Relaxed structures from a DFT study of In on Nb's site at the coherent twin boundary on (112) in Nb (Im-3m)

They can include metastable forms and reference structures, such as a clean host or a free molecule. Learned potentials proposed many of the starting structures, and made any amorphous part.

A guest at one site (InNb155), relaxed in r2SCAN with the slip held:
156
Lattice="0 -9.3442 0 8.5832 4.6721 0 0 0 35.1298" pbc="T T T"
Nb 0.497 -7.008 0.641
Nb 0.504 -2.336 0.646
Nb 3.363 -2.336 0.646
Nb 6.216 2.336 0.647
Nb 3.35 -7.008 0.651
Nb 6.218 -2.336 0.654
Nb 2.407 -4.673 1.988
Nb 5.267 -4.682 1.997
Nb 8.135 -4.679 1.988
Nb 2.407 0.001 1.988
Nb 5.267 0.01 1.997
Nb 8.135 0.007 1.988
Nb 1.457 -2.336 3.339
Nb 4.33 -2.336 3.335
Nb 7.162 -2.336 3.31
Nb 4.314 2.336 3.338
Nb 7.166 2.336 3.345
Nb 1.445 -7.008 3.351
Nb 0.485 -4.666 4.686
Nb 3.35 -4.684 4.702
Nb 6.215 -4.682 4.707
Nb 0.485 -0.006 4.686
Nb 3.35 0.012 4.702
Nb 6.215 0.01 4.707
Nb 2.417 -2.336 5.987
Nb 5.251 -2.336 6.035
Nb 8.073 -2.336 5.97
Nb 8.103 2.336 6.037
Nb 2.386 -7.008 6.074
Nb 5.219 2.336 6.058
Nb 1.465 -4.615 7.324
Nb 1.465 -0.057 7.324
Nb 4.307 -4.671 7.386
Nb 7.169 -4.671 7.373
Nb 4.307 -0.001 7.386
Nb 7.169 -0.001 7.373
In 0.566 -7.008 8.711
Nb 3.391 -2.336 8.738
Nb 6.218 -2.336 8.749
Nb 3.536 -7.008 8.795
Nb 0.618 -2.336 8.759
Nb 6.395 2.336 8.77
Nb 2.052 -4.692 10.113
Nb 4.894 -4.667 10.135
Nb 7.735 -4.646 10.14
Nb 2.052 0.02 10.113
Nb 4.894 -0.005 10.135
Nb 7.735 -0.026 10.14
Nb 2.9 -7.008 11.542
Nb 0.008 -2.336 11.509
Nb 2.866 -2.336 11.525
Nb 5.718 -2.336 11.522
Nb 5.739 2.336 11.506
Nb 8.58 -2.336 11.559
Nb 0.943 -4.684 12.833
Nb 3.809 -4.669 12.838
Nb 6.679 -4.669 12.839
Nb 0.943 0.011 12.833
Nb 3.809 -0.003 12.838
Nb 6.679 -0.003 12.839
Nb 1.928 -7.008 14.186
Nb 1.914 -2.336 14.181
Nb 4.776 -2.336 14.191
Nb 7.636 -2.336 14.235
Nb 4.803 2.336 14.186
Nb 7.65 2.336 14.182
Nb 0.024 -4.674 15.537
Nb 2.882 -4.674 15.533
Nb 5.744 -4.675 15.537
Nb 0.024 0.002 15.537
Nb 2.882 0.002 15.533
Nb 5.744 0.002 15.537
Nb 0.99 -7.008 16.892
Nb 3.845 -7.008 16.885
Nb 0.976 -2.336 16.884
Nb 3.834 -2.336 16.881
Nb 6.698 -2.336 16.887
Nb 6.697 2.336 16.885
Nb 1.931 -4.672 18.233
Nb 4.787 -4.673 18.236
Nb 7.65 -4.674 18.234
Nb 1.931 0 18.233
Nb 4.787 0.001 18.236
Nb 7.65 0.002 18.234
Nb 0.018 -7.008 19.579
Nb 2.875 -7.008 19.575
Nb 0.01 -2.336 19.574
Nb 2.877 -2.336 19.571
Nb 5.74 -2.336 19.573
Nb 5.734 2.336 19.58
Nb 0.971 -4.671 20.928
Nb 3.832 -4.671 20.928
Nb 6.694 -4.672 20.927
Nb 0.971 -0.002 20.928
Nb 3.832 -0.001 20.928
Nb 6.694 0 20.927
Nb 1.93 -7.008 22.282
Nb 1.929 -2.336 22.279
Nb 4.791 -2.336 22.279
Nb 7.653 -2.336 22.28
Nb 4.789 2.336 22.282
Nb 7.65 2.336 22.281
Nb 0.044 -4.672 23.621
Nb 2.905 -4.671 23.622
Nb 5.766 -4.671 23.621
Nb 0.044 0 23.621
Nb 2.905 -0.002 23.622
Nb 5.766 -0.001 23.621
Nb 0.991 -7.008 24.942
Nb 3.851 -7.008 24.944
Nb 0.989 -2.336 24.942
Nb 3.85 -2.336 24.943
Nb 6.712 -2.336 24.945
Nb 6.711 2.336 24.944
Nb 1.832 -4.672 26.324
Nb 4.693 -4.671 26.323
Nb 7.555 -4.672 26.323
Nb 1.832 0 26.324
Nb 4.693 -0.001 26.323
Nb 7.555 0 26.323
Nb 0.402 -7.008 27.684
Nb 3.264 -7.008 27.683
Nb 0.403 -2.336 27.685
Nb 3.264 -2.336 27.686
Nb 6.125 -2.336 27.685
Nb 6.124 2.336 27.685
Nb 2.419 -4.672 29.064
Nb 5.281 -4.671 29.065
Nb 8.141 -4.672 29.065
Nb 2.419 0 29.064
Nb 5.281 -0.001 29.065
Nb 8.141 0 29.065
Nb 1.475 -7.008 30.383
Nb 1.475 -2.336 30.387
Nb 4.336 -2.336 30.388
Nb 7.197 -2.336 30.388
Nb 4.337 2.336 30.384
Nb 7.198 2.336 30.386
Nb 0.499 -4.672 31.728
Nb 3.361 -4.672 31.729
Nb 6.221 -4.673 31.729
Nb 0.499 0 31.728
Nb 3.361 0 31.729
Nb 6.221 0.001 31.729
Nb 2.4 -7.008 33.076
Nb 2.406 -2.336 33.081
Nb 5.265 -2.336 33.081
Nb 8.121 -2.336 33.08
Nb 5.262 2.336 33.078
Nb 8.124 2.336 33.081
Nb 1.449 -4.672 34.43
Nb 4.308 -4.676 34.431
Nb 7.17 -4.676 34.433
Nb 1.449 0 34.43
Nb 4.308 0.004 34.431
Nb 7.17 0.004 34.433

A guest at one site (InNb155), relaxed in r2SCAN with the slip held:
156
Lattice="0 -9.3442 0 8.5832 4.6721 0 0 0 35.1298" pbc="T T T"
Nb 0.495 -7 0.64
Nb 3.351 -7.008 0.635
Nb 0.495 -2.344 0.64
Nb 3.351 -2.336 0.635
Nb 6.208 -2.326 0.652
Nb 6.208 2.326 0.652
Nb 2.408 -4.672 1.976
Nb 5.271 -4.672 1.978
Nb 8.116 -4.672 1.953
Nb 2.418 0 1.997
Nb 5.282 0 1.986
Nb 8.122 0 1.999
Nb 1.45 -6.998 3.333
Nb 1.45 -2.346 3.333
Nb 4.315 -2.337 3.348
Nb 4.315 2.337 3.348
Nb 7.182 -2.335 3.364
Nb 7.182 2.335 3.364
Nb 0.474 0 4.573
Nb 0.498 -4.672 4.708
Nb 3.4 -4.672 4.66
Nb 6.239 -4.672 4.708
Nb 3.355 0 4.709
Nb 6.195 0 4.708
Nb 2.425 -6.929 5.993
Nb 2.425 -2.415 5.993
Nb 5.277 -2.353 6.06
Nb 8.134 -2.353 6.055
Nb 5.277 2.353 6.06
Nb 8.134 2.353 6.055
In 1.482 0 7.299
Nb 1.443 -4.672 7.373
Nb 4.279 -4.672 7.385
Nb 7.138 -4.672 7.424
Nb 4.399 0 7.364
Nb 7.214 0 7.379
Nb 0.586 -6.982 8.8
Nb 3.444 -7.012 8.76
Nb 0.586 -2.362 8.8
Nb 3.444 -2.332 8.76
Nb 6.306 -2.343 8.769
Nb 6.306 2.343 8.769
Nb 2.005 -4.672 10.129
Nb 4.868 0 10.106
Nb 7.725 0 10.144
Nb 4.855 -4.672 10.153
Nb 7.649 -4.672 10.223
Nb 1.954 0 10.186
Nb 2.831 -7.034 11.505
Nb 2.831 -2.31 11.505
Nb 5.691 -2.333 11.522
Nb 8.566 -2.335 11.514
Nb 5.691 2.333 11.522
Nb 8.566 2.335 11.514
Nb 0.933 -4.672 12.844
Nb 3.785 -4.672 12.841
Nb 3.811 0 12.834
Nb 6.662 0 12.845
Nb 6.637 -4.672 12.866
Nb 0.938 0 12.855
Nb 1.927 -7.011 14.184
Nb 1.927 -2.333 14.184
Nb 4.775 -2.33 14.184
Nb 7.642 -2.329 14.187
Nb 4.775 2.33 14.184
Nb 7.642 2.329 14.187
Nb 0.021 -4.672 15.541
Nb 2.882 -4.672 15.529
Nb 5.744 -4.672 15.523
Nb 0.027 0 15.533
Nb 2.887 0 15.539
Nb 5.743 0 15.537
Nb 0.985 -7.008 16.887
Nb 3.846 -7.008 16.888
Nb 0.985 -2.336 16.887
Nb 3.846 -2.336 16.888
Nb 6.707 -2.338 16.889
Nb 6.707 2.338 16.889
Nb 1.936 -4.672 18.227
Nb 4.8 -4.672 18.227
Nb 7.661 -4.672 18.232
Nb 1.936 0 18.233
Nb 4.799 0 18.233
Nb 7.659 0 18.232
Nb 0.03 -7.008 19.574
Nb 2.891 -7.006 19.572
Nb 0.03 -2.336 19.574
Nb 2.891 -2.338 19.572
Nb 5.752 -2.337 19.572
Nb 5.752 2.337 19.572
Nb 0.988 -4.672 20.926
Nb 3.849 -4.672 20.924
Nb 6.71 -4.672 20.923
Nb 0.989 0 20.928
Nb 3.85 0 20.926
Nb 6.711 0 20.926
Nb 1.946 -7.008 22.277
Nb 1.946 -2.336 22.277
Nb 4.807 -2.336 22.277
Nb 7.668 -2.336 22.278
Nb 4.807 2.336 22.277
Nb 7.668 2.336 22.278
Nb 0.061 -4.672 23.619
Nb 2.921 -4.672 23.617
Nb 5.782 -4.672 23.619
Nb 0.061 0 23.619
Nb 2.921 0 23.618
Nb 5.783 0 23.62
Nb 1.004 -7.008 24.943
Nb 3.865 -7.008 24.942
Nb 1.004 -2.336 24.943
Nb 3.865 -2.336 24.942
Nb 6.726 -2.337 24.943
Nb 6.726 2.337 24.943
Nb 1.842 -4.672 26.32
Nb 4.704 -4.672 26.319
Nb 7.566 -4.672 26.32
Nb 1.842 0 26.321
Nb 4.705 0 26.32
Nb 7.566 0 26.32
Nb 0.398 -7.009 27.682
Nb 3.258 -7.008 27.679
Nb 0.398 -2.335 27.682
Nb 3.258 -2.336 27.679
Nb 6.12 -2.337 27.68
Nb 6.12 2.337 27.68
Nb 2.413 -4.672 29.063
Nb 5.273 -4.672 29.065
Nb 8.134 -4.672 29.067
Nb 2.415 0 29.059
Nb 5.275 0 29.062
Nb 8.136 0 29.062
Nb 1.466 -7.008 30.383
Nb 1.466 -2.336 30.383
Nb 4.327 -2.336 30.383
Nb 7.187 -2.336 30.386
Nb 4.327 2.336 30.383
Nb 7.187 2.336 30.386
Nb 0.486 -4.672 31.727
Nb 3.352 -4.672 31.725
Nb 6.213 -4.672 31.727
Nb 0.487 0 31.725
Nb 3.35 0 31.719
Nb 6.209 0 31.723
Nb 2.393 -7.009 33.071
Nb 2.393 -2.336 33.071
Nb 5.254 -2.335 33.074
Nb 8.115 -2.335 33.08
Nb 5.254 2.335 33.074
Nb 8.115 2.335 33.08
Nb 1.439 -4.672 34.426
Nb 4.303 -4.672 34.427
Nb 7.163 -4.672 34.448
Nb 1.446 0 34.426
Nb 4.297 0 34.434
Nb 7.155 0 34.431

A guest at one site (InNb155), relaxed in r2SCAN with the slip held:
156
Lattice="0 -9.3442 0 8.5832 4.6721 0 0 0 35.1298" pbc="T T T"
Nb 0.487 -7.008 0.607
Nb 0.496 -2.336 0.647
Nb 3.356 -2.336 0.64
Nb 6.221 -2.336 0.639
Nb 6.232 2.336 0.635
Nb 3.365 -7.008 0.654
Nb 2.402 -4.668 1.987
Nb 5.266 -4.674 1.999
Nb 8.141 -4.669 2.004
Nb 2.402 -0.004 1.987
Nb 5.266 0.002 1.999
Nb 8.141 -0.003 2.004
Nb 1.43 -7.008 3.274
Nb 4.341 -2.336 3.3
Nb 7.147 2.336 3.337
Nb 1.442 -2.336 3.355
Nb 7.179 -2.336 3.353
Nb 4.304 2.336 3.362
Nb 0.501 -4.689 4.708
Nb 6.236 -4.669 4.708
Nb 3.383 -4.611 4.662
Nb 3.383 -0.061 4.662
Nb 0.501 0.017 4.708
Nb 6.236 -0.003 4.708
Nb 5.195 -2.336 6.049
Nb 5.323 2.336 6.04
Nb 8.15 2.336 6.037
In 2.396 -7.008 6.068
Nb 2.38 -2.336 6.051
Nb 8.034 -2.336 6.072
Nb 4.27 -4.7 7.374
Nb 7.138 -4.67 7.376
Nb 1.407 -4.599 7.41
Nb 1.407 -0.073 7.41
Nb 4.27 0.028 7.374
Nb 7.138 -0.003 7.376
Nb 0.594 -7.008 8.745
Nb 3.522 -7.008 8.839
Nb 0.554 -2.336 8.815
Nb 3.457 -2.336 8.762
Nb 6.338 -2.336 8.77
Nb 6.313 2.336 8.763
Nb 2.023 -4.675 10.14
Nb 4.889 -4.663 10.122
Nb 7.757 -4.665 10.129
Nb 2.023 0.003 10.14
Nb 4.889 -0.009 10.122
Nb 7.757 -0.007 10.129
Nb 0.01 -7.008 11.51
Nb 2.878 -7.008 11.527
Nb 0.001 -2.336 11.54
Nb 2.86 -2.336 11.509
Nb 5.73 -2.336 11.506
Nb 5.727 2.336 11.517
Nb 0.953 -4.676 12.843
Nb 3.82 -4.671 12.837
Nb 6.677 -4.664 12.835
Nb 0.953 0.003 12.843
Nb 3.82 -0.001 12.837
Nb 6.677 -0.008 12.835
Nb 1.938 -7.008 14.176
Nb 1.93 -2.336 14.181
Nb 4.792 -2.336 14.174
Nb 7.65 -2.336 14.175
Nb 4.798 2.336 14.181
Nb 7.65 2.336 14.179
Nb 0.024 -4.675 15.533
Nb 2.886 -4.672 15.534
Nb 5.747 -4.669 15.531
Nb 0.024 0.003 15.533
Nb 2.886 0 15.534
Nb 5.747 -0.003 15.531
Nb 0.98 -7.008 16.884
Nb 3.841 -7.008 16.885
Nb 0.981 -2.336 16.885
Nb 3.84 -2.336 16.883
Nb 6.701 -2.336 16.886
Nb 6.702 2.336 16.883
Nb 1.927 -4.672 18.228
Nb 4.789 -4.671 18.228
Nb 7.649 -4.672 18.227
Nb 1.927 0 18.228
Nb 4.789 -0.001 18.228
Nb 7.649 0 18.227
Nb 0.014 -7.008 19.571
Nb 2.875 -7.008 19.571
Nb 0.014 -2.336 19.571
Nb 2.875 -2.336 19.574
Nb 5.736 -2.336 19.572
Nb 5.735 2.336 19.571
Nb 0.97 -4.672 20.924
Nb 3.832 -4.672 20.925
Nb 6.692 -4.672 20.924
Nb 0.97 0 20.924
Nb 3.832 0 20.925
Nb 6.692 0 20.924
Nb 1.928 -7.008 22.276
Nb 1.928 -2.336 22.277
Nb 4.79 -2.336 22.276
Nb 7.651 -2.336 22.276
Nb 4.789 2.336 22.276
Nb 7.65 2.336 22.277
Nb 0.042 -4.672 23.618
Nb 2.903 -4.672 23.618
Nb 5.764 -4.672 23.618
Nb 0.042 0 23.618
Nb 2.903 0 23.618
Nb 5.764 0 23.618
Nb 0.985 -7.008 24.94
Nb 3.846 -7.008 24.94
Nb 0.987 -2.336 24.941
Nb 3.848 -2.336 24.942
Nb 6.707 -2.336 24.94
Nb 6.709 2.336 24.941
Nb 1.832 -4.673 26.32
Nb 4.693 -4.671 26.321
Nb 7.554 -4.672 26.321
Nb 1.832 0.001 26.32
Nb 4.693 -0.001 26.321
Nb 7.554 0 26.321
Nb 0.403 -7.008 27.686
Nb 3.263 -7.008 27.676
Nb 0.404 -2.336 27.68
Nb 3.263 -2.336 27.682
Nb 6.125 -2.336 27.683
Nb 6.125 2.336 27.681
Nb 2.421 -4.672 29.061
Nb 5.283 -4.671 29.063
Nb 8.143 -4.673 29.062
Nb 2.421 0 29.061
Nb 5.283 -0.001 29.063
Nb 8.143 0.001 29.062
Nb 1.475 -7.008 30.383
Nb 1.474 -2.336 30.384
Nb 4.339 -2.336 30.385
Nb 7.201 -2.336 30.386
Nb 4.335 2.336 30.381
Nb 7.195 2.336 30.383
Nb 0.502 -4.671 31.725
Nb 3.363 -4.672 31.724
Nb 6.223 -4.675 31.724
Nb 0.502 -0.001 31.725
Nb 3.363 0 31.724
Nb 6.223 0.003 31.724
Nb 2.409 -7.008 33.08
Nb 2.408 -2.336 33.077
Nb 5.268 -2.336 33.075
Nb 8.126 -2.336 33.092
Nb 5.267 2.336 33.084
Nb 8.126 2.336 33.075
Nb 1.451 -4.669 34.43
Nb 4.307 -4.673 34.428
Nb 7.169 -4.679 34.438
Nb 1.451 -0.003 34.43
Nb 4.307 0.001 34.428
Nb 7.169 0.007 34.438

A guest at one site (InNb155), relaxed in r2SCAN with the slip held:
156
Lattice="0 -9.3442 0 8.5832 4.6721 0 0 0 35.1298" pbc="T T T"
Nb 3.389 -6.941 0.609
Nb 3.389 -2.403 0.609
Nb 0.505 -7.024 0.658
Nb 0.505 -2.321 0.658
Nb 6.239 -2.338 0.66
Nb 6.239 2.338 0.66
Nb 2.411 -4.672 2.004
Nb 5.227 -4.672 2.012
Nb 8.046 -4.672 2.009
In 2.41 0 2.004
Nb 5.361 0 1.997
Nb 8.179 0 2
Nb 1.424 -6.944 3.402
Nb 1.424 -2.401 3.402
Nb 4.302 -2.316 3.354
Nb 7.158 -2.335 3.359
Nb 4.302 2.316 3.354
Nb 7.158 2.335 3.359
Nb 3.367 -4.672 4.71
Nb 6.242 -4.672 4.731
Nb 0.501 0 4.703
Nb 6.216 0 4.72
Nb 0.469 -4.672 4.758
Nb 3.378 0 4.791
Nb 2.39 -7.006 6.066
Nb 2.39 -2.338 6.066
Nb 5.24 -2.337 6.05
Nb 8.113 -2.336 6.061
Nb 5.24 2.337 6.05
Nb 8.113 2.336 6.061
Nb 1.438 -4.672 7.394
Nb 4.304 -4.672 7.382
Nb 7.15 -4.672 7.397
Nb 1.433 0 7.375
Nb 4.302 0 7.418
Nb 7.156 0 7.398
Nb 0.598 -7.009 8.775
Nb 3.454 -7.005 8.77
Nb 0.598 -2.335 8.775
Nb 3.454 -2.339 8.77
Nb 6.32 -2.341 8.763
Nb 6.32 2.341 8.763
Nb 2.023 -4.672 10.134
Nb 4.889 -4.672 10.127
Nb 7.751 -4.672 10.13
Nb 2.029 0 10.13
Nb 4.894 0 10.126
Nb 7.752 0 10.131
Nb 0.009 -7.01 11.511
Nb 2.87 -7.009 11.512
Nb 0.009 -2.334 11.511
Nb 2.87 -2.336 11.512
Nb 5.731 -2.339 11.511
Nb 5.731 2.339 11.511
Nb 0.951 -4.672 12.834
Nb 3.815 -4.672 12.833
Nb 6.674 -4.672 12.834
Nb 0.955 0 12.833
Nb 3.817 0 12.834
Nb 6.674 0 12.831
Nb 1.929 -7.008 14.175
Nb 1.929 -2.336 14.175
Nb 4.789 -2.337 14.175
Nb 7.649 -2.337 14.174
Nb 4.789 2.337 14.175
Nb 7.649 2.337 14.174
Nb 0.024 -4.672 15.527
Nb 2.885 -4.672 15.528
Nb 5.747 -4.672 15.527
Nb 0.025 0 15.527
Nb 2.886 0 15.527
Nb 5.746 0 15.526
Nb 0.98 -7.008 16.879
Nb 3.841 -7.008 16.879
Nb 0.98 -2.336 16.879
Nb 3.841 -2.336 16.879
Nb 6.702 -2.336 16.879
Nb 6.702 2.336 16.879
Nb 1.928 -4.672 18.222
Nb 4.79 -4.672 18.222
Nb 7.651 -4.672 18.223
Nb 1.928 0 18.224
Nb 4.789 0 18.223
Nb 7.649 0 18.223
Nb 0.014 -7.008 19.567
Nb 2.875 -7.008 19.567
Nb 0.014 -2.336 19.567
Nb 2.875 -2.336 19.567
Nb 5.737 -2.336 19.567
Nb 5.737 2.336 19.567
Nb 0.972 -4.672 20.919
Nb 3.833 -4.672 20.919
Nb 6.693 -4.672 20.919
Nb 0.97 0 20.92
Nb 3.832 0 20.919
Nb 6.694 0 20.918
Nb 1.929 -7.008 22.271
Nb 1.929 -2.336 22.271
Nb 4.79 -2.337 22.271
Nb 7.651 -2.336 22.271
Nb 4.79 2.337 22.271
Nb 7.651 2.336 22.271
Nb 0.043 -4.672 23.612
Nb 2.904 -4.672 23.614
Nb 5.765 -4.672 23.614
Nb 0.042 0 23.616
Nb 2.904 0 23.611
Nb 5.765 0 23.612
Nb 0.987 -7.008 24.935
Nb 3.848 -7.009 24.935
Nb 0.987 -2.336 24.935
Nb 3.848 -2.335 24.935
Nb 6.71 -2.338 24.936
Nb 6.71 2.338 24.936
Nb 1.829 -4.672 26.316
Nb 4.692 -4.672 26.317
Nb 7.557 -4.672 26.32
Nb 1.831 0 26.31
Nb 4.692 0 26.313
Nb 7.552 0 26.311
Nb 0.399 -7.005 27.675
Nb 3.26 -7.01 27.675
Nb 0.399 -2.339 27.675
Nb 3.26 -2.334 27.675
Nb 6.12 -2.333 27.674
Nb 6.12 2.333 27.674
Nb 2.421 -4.672 29.056
Nb 5.282 -4.672 29.054
Nb 8.137 -4.672 29.069
Nb 2.421 0 29.057
Nb 5.28 0 29.064
Nb 8.142 0 29.056
Nb 1.477 -7.005 30.378
Nb 1.477 -2.339 30.378
Nb 4.335 -2.334 30.378
Nb 7.195 -2.33 30.385
Nb 4.335 2.334 30.378
Nb 7.195 2.33 30.385
Nb 0.497 -4.672 31.725
Nb 3.359 -4.672 31.718
Nb 6.222 -4.672 31.718
Nb 0.486 0 31.689
Nb 3.365 0 31.731
Nb 6.23 0 31.713
Nb 2.396 -7.005 33.073
Nb 2.396 -2.339 33.073
Nb 5.26 -2.334 33.086
Nb 8.132 -2.337 33.09
Nb 5.26 2.334 33.086
Nb 8.132 2.337 33.09
Nb 1.439 -4.672 34.442
Nb 4.337 -4.672 34.392
Nb 7.172 -4.672 34.435
Nb 1.427 0 34.356
Nb 4.306 0 34.448
Nb 7.141 0 34.423

A guest at one site (InNb155), relaxed in r2SCAN with the slip held:
156
Lattice="0 -9.3442 0 8.5832 4.6721 0 0 0 35.1298" pbc="T T T"
Nb 6.265 2.336 0.648
In 0.498 -7.008 0.657
Nb 3.447 -7.008 0.655
Nb 0.498 -2.336 0.657
Nb 3.314 -2.336 0.665
Nb 6.132 -2.336 0.659
Nb 2.4 -4.688 1.999
Nb 5.253 -4.675 2.002
Nb 8.103 -4.74 2.05
Nb 2.4 0.016 1.999
Nb 5.253 0.003 2.002
Nb 8.103 0.068 2.05
Nb 7.184 -2.336 3.342
Nb 1.473 -7.008 3.439
Nb 1.466 -2.336 3.359
Nb 4.343 -2.336 3.379
Nb 4.313 2.336 3.364
Nb 7.152 2.336 3.406
Nb 0.506 -4.67 4.725
Nb 3.354 -4.673 4.707
Nb 6.228 -4.672 4.713
Nb 0.506 -0.003 4.725
Nb 3.354 0.001 4.707
Nb 6.228 0 4.713
Nb 2.396 -7.008 6.095
Nb 2.39 -2.336 6.064
Nb 5.236 -2.336 6.071
Nb 8.1 -2.336 6.056
Nb 5.244 2.336 6.067
Nb 8.111 2.336 6.073
Nb 1.44 -4.67 7.391
Nb 4.306 -4.666 7.382
Nb 7.166 -4.674 7.391
Nb 1.44 -0.002 7.391
Nb 4.306 -0.006 7.382
Nb 7.166 0.002 7.391
Nb 0.592 -7.008 8.768
Nb 3.455 -7.008 8.756
Nb 0.595 -2.336 8.77
Nb 3.457 -2.336 8.769
Nb 6.317 -2.336 8.757
Nb 6.315 2.336 8.771
Nb 2.027 -4.672 10.133
Nb 4.889 -4.669 10.129
Nb 7.749 -4.67 10.132
Nb 2.027 0 10.133
Nb 4.889 -0.003 10.129
Nb 7.749 -0.002 10.132
Nb 0.012 -7.008 11.509
Nb 2.872 -7.008 11.508
Nb 0.006 -2.336 11.512
Nb 2.87 -2.336 11.511
Nb 5.73 -2.336 11.509
Nb 5.729 2.336 11.51
Nb 0.951 -4.672 12.832
Nb 3.813 -4.672 12.832
Nb 6.673 -4.671 12.832
Nb 0.951 0 12.832
Nb 3.813 0 12.832
Nb 6.673 -0.001 12.832
Nb 1.927 -7.008 14.174
Nb 1.927 -2.336 14.174
Nb 4.788 -2.336 14.174
Nb 7.649 -2.336 14.174
Nb 4.787 2.336 14.174
Nb 7.649 2.336 14.174
Nb 0.024 -4.672 15.526
Nb 2.885 -4.672 15.526
Nb 5.745 -4.672 15.525
Nb 0.024 0 15.526
Nb 2.885 0 15.526
Nb 5.745 0 15.525
Nb 0.981 -7.008 16.878
Nb 3.842 -7.008 16.879
Nb 0.98 -2.336 16.877
Nb 3.842 -2.336 16.878
Nb 6.703 -2.336 16.878
Nb 6.702 2.336 16.878
Nb 1.928 -4.672 18.222
Nb 4.79 -4.672 18.222
Nb 7.651 -4.672 18.222
Nb 1.928 0 18.222
Nb 4.79 0 18.222
Nb 7.651 0 18.222
Nb 0.015 -7.008 19.565
Nb 2.876 -7.008 19.565
Nb 0.016 -2.336 19.566
Nb 2.877 -2.336 19.566
Nb 5.737 -2.336 19.565
Nb 5.737 2.336 19.565
Nb 0.972 -4.672 20.918
Nb 3.834 -4.672 20.919
Nb 6.695 -4.672 20.918
Nb 0.972 0 20.918
Nb 3.834 0 20.919
Nb 6.695 0 20.918
Nb 1.93 -7.008 22.269
Nb 1.93 -2.336 22.27
Nb 4.792 -2.336 22.269
Nb 7.652 -2.336 22.27
Nb 4.792 2.336 22.269
Nb 7.652 2.336 22.269
Nb 0.045 -4.672 23.612
Nb 2.906 -4.673 23.612
Nb 5.766 -4.672 23.611
Nb 0.045 0 23.612
Nb 2.906 0.001 23.612
Nb 5.766 0 23.611
Nb 0.984 -7.008 24.935
Nb 3.849 -7.008 24.935
Nb 0.99 -2.336 24.932
Nb 3.85 -2.336 24.934
Nb 6.707 -2.336 24.935
Nb 6.709 2.336 24.933
Nb 1.83 -4.674 26.312
Nb 4.69 -4.675 26.315
Nb 7.552 -4.673 26.311
Nb 1.83 0.002 26.312
Nb 4.69 0.003 26.315
Nb 7.552 0 26.311
Nb 0.404 -7.008 27.676
Nb 3.262 -7.008 27.686
Nb 0.401 -2.336 27.673
Nb 3.264 -2.336 27.672
Nb 6.124 -2.336 27.688
Nb 6.122 2.336 27.675
Nb 2.414 -4.671 29.052
Nb 5.273 -4.678 29.062
Nb 8.139 -4.674 29.052
Nb 2.414 -0.002 29.052
Nb 5.273 0.006 29.062
Nb 8.139 0.002 29.052
Nb 7.183 -2.336 30.349
Nb 1.479 -7.008 30.387
Nb 1.468 -2.336 30.371
Nb 4.335 -2.336 30.376
Nb 4.343 2.336 30.373
Nb 7.189 2.336 30.379
Nb 0.49 -4.67 31.719
Nb 3.351 -4.672 31.731
Nb 6.226 -4.671 31.737
Nb 0.49 -0.003 31.719
Nb 3.351 0 31.731
Nb 6.226 -0.001 31.737
Nb 2.427 -2.336 33.037
Nb 8.106 -2.336 33.005
Nb 2.395 -7.008 33.101
Nb 5.266 -2.336 33.08
Nb 5.236 2.336 33.065
Nb 8.113 2.336 33.085
Nb 4.327 -4.669 34.442
Nb 7.179 -4.656 34.445
Nb 1.476 -4.604 34.394
Nb 1.476 -0.068 34.394
Nb 4.327 -0.003 34.442
Nb 7.179 -0.016 34.445
